Relaxed surfaces of Nb3Se6Tl5 (P31m)

Miller indices refer to the conventional cell with roughly a = 6.0 Å, c = 11.7 Å. A slab's termination, or an adsorbate's site, needn't be the most stable one. Unless it was free, the lattice is the bulk crystal's, which may come from another functional.

A (0001) slab (6 Nb, 12 Se and 10 Tl atoms), relaxed in r2SCAN+rVV10 with the first 12 atoms held:
28
Lattice="6.0166 0 0 0 10.421 0 0 0 26.2654" pbc="T T F"
Se 2.007 0 13.202
Se 5.013 1.738 13.202
Se 2.005 3.473 13.202
Se 5.015 5.211 13.202
Se 2.005 6.948 13.202
Se 5.013 8.683 13.202
Nb 0 0 14.838
Nb 3.008 1.737 14.85
Nb 0 3.474 14.85
Nb 3.008 5.211 14.838
Nb 0 6.947 14.85
Nb 3.008 8.684 14.85
Tl 5.88 3.675 7.942
Tl 2.871 5 7.94
Tl 4.958 1.653 10.28
Tl 2.042 3.086 10.345
Tl 5.052 5.592 10.344
Tl 1.951 7.029 10.279
Tl 4.957 8.803 10.311
Tl 1.949 10.298 10.311
Se 1.983 0.033 16.514
Se 4.999 1.702 16.516
Se 2.043 3.477 16.516
Se 4.993 5.241 16.515
Se 1.99 6.915 16.516
Se 5.049 8.685 16.514
Tl 0 3.475 18.655
Tl 3.006 8.687 18.656

A (0001) slab (3 Nb, 6 Se and 5 Tl atoms), relaxed in r2SCAN+rVV10 with the first 6 atoms held:
14
Lattice="6.0166 0 0 -3.0083 5.2105 0 0 0 23.3704" pbc="T T F"
Se 2.007 0 10.307
Se -1.003 1.738 10.307
Se 2.005 3.473 10.307
Nb 0 0 11.943
Nb 3.008 1.737 11.955
Nb 0 3.474 11.955
Tl 2.007 0 7.337
Tl -1.004 1.738 7.337
Tl 2.005 3.472 7.337
Se 1.971 0 13.624
Se -0.985 1.707 13.624
Se 2.023 3.504 13.624
Tl 3.008 1.737 15.811
Tl 0 3.474 15.811
